Relaxed surfaces of Al3ScO6 (Pna21)

Miller indices refer to the conventional cell with roughly a = 5.0 Å, b = 8.6 Å, c = 9.2 Å. A slab's termination, or an adsorbate's site, needn't be the most stable one. Unless it was free, the lattice is the bulk crystal's, which may come from another functional.

A (100) slab (36 Al, 72 O and 12 Sc atoms), relaxed in r2SCAN:
120
Lattice="8.4213 0 0 0 9.3554 0 0 0 30.998" pbc="T T F"
O 5.868 3.316 7.436
O 0.17 4.031 7.628
O 7.042 8.344 8.159
Al 7.353 2.957 8.253
Al 7.229 6.771 8.633
Sc 4.835 4.258 8.693
Al 1.294 4.749 8.66
O 8.229 1.505 8.94
O 2.681 1.112 8.988
O 2.93 5.221 9.016
O 5.814 6.03 9.283
O 0.341 6.196 9.273
Al 7.175 0.134 9.465
O 5.689 1.101 9.602
Al 1.344 1.829 9.756
O 6.761 3.508 9.918
Sc 3.93 0.098 9.98
O 1.3 3.626 10.095
O 4.177 3.405 10.359
Al 1.092 7.217 10.59
O 8.319 8.533 10.631
Al 5.607 2.388 10.943
Al 2.881 4.566 10.853
Al 5.479 6.587 10.944
O 2.656 7.94 10.876
O 5.507 8.302 10.997
Sc 7.963 4.432 11.181
O 1.506 1.364 11.481
O 1.397 5.719 11.654
O 4.061 5.878 11.748
O 4.309 1.202 11.798
O 6.937 6.09 11.825
O 6.885 1.255 12.015
Al 2.851 1.948 12.44
Sc 0.252 0.118 12.461
O 5.833 3.462 12.477
O 2.77 3.718 12.546
Al 5.56 9.33 12.532
Al 2.974 7.262 12.604
O 0.027 3.596 12.849
O 1.456 8.029 13.323
O 4.22 8.339 13.331
Al 1.368 4.715 13.411
Al 7.026 2.51 13.492
Sc 4.572 4.602 13.496
Al 7.119 6.678 13.464
O 6.981 8.441 13.455
O 2.578 1.369 14.064
O 2.712 5.828 14.127
O 8.257 1.282 14.278
O 0.111 5.969 14.26
O 5.68 1.197 14.399
O 5.748 6.066 14.361
Sc 3.829 0.027 15
Al 1.261 2 15.028
Al 1.263 7.273 15.026
Al 7.031 0.068 15.113
O 6.832 3.41 15.088
O 1.405 3.765 15.055
O 4.157 3.672 15.233
O 8.368 8.35 15.765
Al 2.821 4.746 15.885
O 2.621 8.088 15.91
O 5.616 8.443 15.943
Al 5.474 2.595 15.972
Sc 8.04 4.705 15.998
Al 5.472 6.677 15.97
O 1.538 1.388 16.637
O 1.47 5.875 16.599
O 4.322 1.291 16.738
O 4.047 5.959 16.72
O 6.923 1.151 16.871
O 6.789 6.047 16.934
Al 2.908 2.001 17.534
O 2.771 3.763 17.543
Al 2.815 7.188 17.506
Sc 0.362 9.28 17.502
Al 5.579 0.037 17.587
O 5.666 3.351 17.675
O 0.009 3.662 17.667
O 4.238 8.273 18.149
Al 7.185 2.584 18.394
Al 1.349 4.652 18.466
Sc 4.463 4.796 18.537
O 1.623 8.14 18.521
O 6.98 8.396 18.452
Al 7.061 6.626 18.558
O 2.674 5.933 18.983
O 2.727 1.412 19.173
O 0.098 5.88 19.2
O 5.608 1.041 19.344
O 8.271 1.201 19.25
O 5.717 6.042 19.517
Sc 3.753 9.11 19.817
O 1.296 3.625 20.001
Al 1.268 1.909 20.054
O 6.867 3.263 20.122
Al 1.397 7.066 20.055
Al 7.091 9.244 20.145
Al 5.302 2.54 20.408
O 4.108 3.855 20.367
O 8.387 8.083 20.639
O 5.51 8.304 20.903
Sc 8.141 4.775 21.018
O 2.55 8.185 21.08
Al 5.555 6.507 21.242
O 1.478 5.778 21.396
Al 2.964 4.812 21.533
O 1.603 1.352 21.715
O 4.551 1.519 21.725
O 7.141 0.543 21.982
O 6.891 5.789 22.01
O 4.018 6.183 22.058
Al 5.505 0.071 22.338
Sc 0.624 8.935 22.305
Al 3.018 2.093 22.365
Al 3.142 7.635 22.745
O 2.831 3.666 22.839
O 4.38 8.709 23.37
O 1.658 7.994 23.562

A (100) slab (60 Al, 120 O and 20 Sc atoms), relaxed in r2SCAN with the first 80 atoms held:
200
Lattice="8.4213 0 0 0 9.3554 0 0 0 40.9464" pbc="T T F"
Al 5.483 2.532 15.794
O 8.375 8.329 15.829
Al 2.846 4.727 15.858
Sc 7.989 4.605 15.962
Al 5.49 6.661 16.027
O 5.598 8.421 15.993
O 2.633 8.038 16.087
O 1.555 1.369 16.567
O 4.347 1.272 16.676
O 1.47 5.789 16.69
O 6.951 1.111 16.795
O 4.074 5.949 16.81
O 6.866 6.047 16.918
O 5.789 3.36 17.398
Al 2.931 1.983 17.458
O 2.823 3.743 17.492
Sc 0.433 9.283 17.523
Al 5.575 0.049 17.627
O 0.047 3.651 17.656
Al 2.938 7.21 17.691
Al 7.149 2.532 18.281
Al 1.365 4.727 18.345
O 4.257 8.329 18.316
Sc 4.643 4.605 18.449
Al 7.142 6.661 18.515
O 7.034 8.421 18.48
O 1.578 8.038 18.574
O 2.655 1.369 19.054
O 8.284 1.272 19.163
O 2.74 5.789 19.177
O 5.681 1.111 19.282
O 0.137 5.949 19.297
O 5.766 6.047 19.406
Al 1.279 1.983 19.945
O 6.843 3.36 19.886
O 1.387 3.743 19.979
Sc 3.778 9.283 20.01
Al 7.056 0.049 20.114
O 4.164 3.651 20.143
Al 1.272 7.21 20.178
Al 5.483 2.532 20.768
Al 2.846 4.727 20.833
O 8.375 8.329 20.804
Sc 7.989 4.605 20.936
Al 5.49 6.661 21.002
O 5.598 8.421 20.967
O 2.633 8.038 21.061
O 1.555 1.369 21.541
O 4.347 1.272 21.65
O 1.47 5.789 21.664
O 6.951 1.111 21.769
O 4.074 5.949 21.784
O 6.866 6.047 21.893
Al 2.931 1.983 22.432
O 5.789 3.36 22.373
O 2.823 3.743 22.466
Sc 0.433 9.283 22.498
Al 5.575 0.049 22.601
O 0.047 3.651 22.63
Al 2.938 7.21 22.666
Al 7.149 2.532 23.255
Al 1.365 4.727 23.32
O 4.257 8.329 23.291
Sc 4.643 4.605 23.423
Al 7.142 6.661 23.489
O 1.578 8.038 23.548
O 7.034 8.421 23.454
O 2.655 1.369 24.028
O 8.284 1.272 24.137
O 2.74 5.789 24.151
O 5.681 1.111 24.256
O 0.137 5.949 24.271
O 5.766 6.047 24.38
Al 1.279 1.983 24.919
O 6.843 3.36 24.86
O 1.387 3.743 24.953
Sc 3.778 9.283 24.985
Al 7.056 0.049 25.088
O 4.164 3.651 25.117
Al 1.272 7.21 25.153
O 5.897 3.33 7.429
O 0.215 3.994 7.623
Al 7.379 2.94 8.245
O 7.067 8.343 8.185
Sc 4.868 4.267 8.694
Al 1.32 4.726 8.663
Al 7.248 6.775 8.668
O 2.688 1.081 9.011
O 8.242 1.491 8.963
O 2.947 5.231 9.03
O 5.837 6.033 9.324
O 0.354 6.164 9.29
Al 7.187 0.124 9.505
O 5.695 1.09 9.589
Al 1.358 1.815 9.776
O 6.779 3.503 9.896
Sc 3.949 0.083 10.004
O 1.325 3.618 10.103
O 4.192 3.396 10.34
Al 1.126 7.194 10.588
O 8.342 8.494 10.648
Al 5.621 2.375 10.913
Al 2.904 4.554 10.857
O 2.665 7.942 10.929
Al 5.499 6.596 10.983
O 5.535 8.31 11.028
Sc 7.965 4.443 11.167
O 1.523 1.346 11.499
O 1.419 5.724 11.681
O 4.336 1.198 11.801
O 4.076 5.874 11.765
O 6.943 6.077 11.876
O 6.924 1.221 11.987
Al 2.877 1.941 12.44
O 5.883 3.449 12.417
Sc 0.297 0.063 12.485
O 2.804 3.714 12.543
Al 2.982 7.244 12.65
Al 5.578 9.337 12.586
O 0.079 3.582 12.803
Al 7.099 2.484 13.392
Al 1.392 4.71 13.413
O 1.507 8.024 13.437
O 4.244 8.308 13.359
Sc 4.634 4.591 13.471
Al 7.139 6.663 13.518
O 7.011 8.42 13.491
O 2.614 1.343 14.053
O 8.277 1.254 14.246
O 2.738 5.808 14.175
O 0.136 5.948 14.304
O 5.674 1.136 14.36
O 5.764 6.047 14.411
O 6.835 3.373 14.943
Al 1.28 1.984 14.977
O 1.408 3.745 15.032
Sc 3.792 9.308 15.037
Al 1.276 7.243 15.14
Al 7.048 0.05 15.153
O 4.161 3.653 15.164
Al 5.487 2.565 25.807
Al 2.837 4.728 25.794
O 8.371 8.33 25.783
Sc 8.003 4.631 25.909
O 5.618 8.423 25.914
Al 5.491 6.662 25.969
O 2.624 8.05 26.004
O 1.554 1.369 26.535
O 4.347 1.27 26.643
O 1.464 5.814 26.586
O 4.067 5.931 26.701
O 6.948 1.131 26.772
O 6.825 6.021 26.893
Al 2.928 1.985 27.428
Al 5.602 0.033 27.534
O 5.718 3.347 27.509
O 2.801 3.742 27.456
Sc 0.423 9.269 27.476
O 0.034 3.63 27.587
Al 2.889 7.161 27.554
O 4.29 8.26 28.143
Al 7.193 2.567 28.296
Al 1.367 4.659 28.36
O 7.015 8.392 28.404
Sc 4.508 4.741 28.461
Al 7.088 6.619 28.506
O 1.673 8.127 28.529
O 2.713 5.898 28.959
O 2.732 1.4 29.071
O 0.125 5.876 29.146
O 8.287 1.196 29.181
O 5.629 1.047 29.266
O 5.733 6.023 29.448
Sc 3.755 9.12 29.78
O 1.325 3.632 29.919
Al 1.289 1.919 29.964
O 6.875 3.264 30.017
Al 1.411 7.053 30.033
Al 7.114 9.232 30.09
O 4.131 3.816 30.298
Al 5.337 2.517 30.358
O 8.403 8.073 30.606
O 5.535 8.296 30.843
Sc 8.159 4.76 30.942
O 2.569 8.18 31.05
Al 5.569 6.492 31.17
Al 2.976 4.802 31.442
O 1.484 5.768 31.358
O 1.627 1.355 31.623
O 4.564 1.487 31.657
O 7.158 0.553 31.917
O 6.899 5.759 31.936
O 4.031 6.168 31.983
Al 5.531 0.049 32.283
Al 3.038 2.098 32.278
Sc 0.657 8.945 32.252
Al 3.168 7.617 32.702
O 2.856 3.666 32.761
O 4.425 8.672 33.323
O 1.686 8.007 33.518
